Relaxed structures: MoSi2N4 on BiITe

In the stack, the two sheets are strained by up to about 3% to share a cell.

The stack (Bi3I3Mo7N28Si14Te3), relaxed in r2SCAN+rVV10:
58
Lattice="7.597 0 0 3.7985 6.5792 0 0 0 28.2801" pbc="T T F"
I 2.532 0 7.006
I 6.331 2.192 7.006
I 2.533 4.386 7.006
Bi 0 0 9.08
Bi 3.799 2.193 9.079
Bi 7.597 4.386 9.079
Te 5.064 0 10.781
Te 8.862 2.196 10.78
Te 5.066 4.384 10.78
N 6.28 0.484 14.317
N 1.396 1.422 14.322
N 4.109 2.362 14.313
N 6.822 3.303 14.315
N 9.535 4.243 14.314
N 4.65 5.184 14.32
N 7.363 6.122 14.316
Si 4.651 0.796 14.816
Si 7.365 1.737 14.819
Si 2.481 2.677 14.817
Si 5.193 3.616 14.816
Si 7.907 4.556 14.816
Si 10.62 5.496 14.818
Si 5.736 6.435 14.82
N 4.651 0.797 16.548
N 2.481 2.677 16.549
N 5.194 3.616 16.548
N 7.907 4.556 16.548
N 10.62 5.496 16.549
N 7.365 1.737 16.55
N 5.736 6.436 16.551
Mo 0.31 0.17 17.802
Mo 3.023 1.11 17.801
Mo 5.736 2.05 17.801
Mo 8.45 2.99 17.801
Mo 3.566 3.93 17.801
Mo 6.279 4.869 17.801
Mo 8.992 5.809 17.801
N 4.651 0.797 19.052
N 7.364 1.737 19.052
N 2.48 2.676 19.052
N 5.194 3.616 19.052
N 7.907 4.556 19.052
N 10.62 5.496 19.052
N 5.737 6.436 19.052
Si 4.651 0.796 20.785
Si 7.364 1.736 20.786
Si 2.481 2.676 20.786
Si 5.194 3.616 20.785
Si 7.907 4.556 20.786
Si 10.62 5.496 20.786
Si 5.736 6.436 20.786
N 6.279 0.483 21.287
N 1.395 1.423 21.287
N 4.109 2.363 21.287
N 6.822 3.303 21.287
N 9.535 4.243 21.287
N 4.651 5.183 21.287
N 7.364 6.122 21.287
